Relaxed structures: In0.5625Ga0.4375As/In0.4375Al0.4375Ga0.125As on InP(001)

Each layer is strained to the substrate's lattice, and an alloy is one quasirandom cell.

A superlattice of the two layers (Al11As48Ga13In24), relaxed in r2SCAN:
96
Lattice="8.3226 0 0 0 8.3226 0 0 0 35.1101" pbc="T T T"
Ga 4.16 4.202 0.815
In 8.315 4.197 0.756
In 4.163 8.288 0.835
In 8.315 8.278 0.822
As 2.157 4.246 2.231
As 6.16 4.184 2.269
As 2.074 8.228 2.394
As 6.242 8.315 2.432
Ga 6.226 2.143 3.713
Ga 2.091 6.18 3.732
Ga 6.227 6.193 3.724
In 2.089 2.131 3.777
As 4.164 6.15 5.099
As 8.315 6.138 5.08
As 4.283 2.178 5.209
As 8.196 2.185 5.189
Ga 4.201 4.202 6.598
Ga 8.279 4.199 6.594
In 4.201 8.289 6.616
In 8.274 8.288 6.616
As 2.079 4.167 7.903
As 6.24 4.268 8.028
As 2.085 0.011 8.116
As 6.227 8.22 8.241
In 6.228 2.144 9.599
In 2.101 2.156 9.592
In 2.098 6.183 9.585
Ga 6.23 6.18 9.587
As 8.214 6.206 11.013
As 0.004 2.098 11.134
As 4.274 6.128 11.083
As 4.165 2.198 11.206
Ga 4.209 4.202 12.62
In 4.206 8.287 12.598
In 8.272 8.275 12.614
In 8.281 4.194 12.667
As 2.201 4.276 14.033
As 2.084 8.202 14.111
As 6.124 4.158 14.177
As 6.231 0.007 14.257
In 2.121 2.1 15.501
Ga 2.128 6.214 15.532
Ga 6.19 2.104 15.6
Ga 6.199 6.222 15.563
As 0.01 6.134 16.843
As 8.254 2.179 16.946
As 4.155 6.252 16.987
As 4.217 2.062 17.089
Al 0.002 4.189 18.339
Al 4.159 4.186 18.362
In 0.007 8.284 18.359
Al 4.158 8.289 18.422
As 6.248 4.189 19.665
As 2.075 4.252 19.713
As 6.158 8.307 19.828
As 2.166 8.229 19.876
In 2.093 2.135 21.29
In 6.233 2.144 21.297
Al 2.093 6.183 21.258
In 6.232 6.188 21.339
As 0.128 6.143 22.748
As 4.031 6.123 22.768
As 0.005 2.179 22.862
As 4.161 2.182 22.882
Ga 0.047 4.195 24.266
Al 4.132 4.187 24.267
In 0.043 8.29 24.271
In 4.12 8.283 24.273
As 6.238 4.277 25.583
As 2.099 4.169 25.7
As 6.245 8.218 25.783
As 2.08 0.005 25.9
In 6.227 2.141 27.142
Al 2.092 6.198 27.148
Al 6.232 6.19 27.135
Ga 2.091 2.139 27.157
As 0.002 6.124 28.467
As 4.16 6.214 28.53
As 4.051 2.098 28.644
As 0.106 2.186 28.583
Al 4.124 8.286 29.929
Al 0.041 4.192 29.979
Al 4.126 4.19 29.966
In 0.045 8.282 29.978
As 6.239 4.149 31.242
As 6.12 0.011 31.332
As 2.09 4.277 31.385
As 2.215 8.207 31.474
In 6.2 6.213 32.845
In 2.125 2.108 32.889
In 6.193 2.111 32.886
Al 2.126 6.213 32.914
As 0.077 6.259 34.265
As 8.318 2.057 34.387
As 4.091 6.143 34.411
As 4.16 2.183 34.533
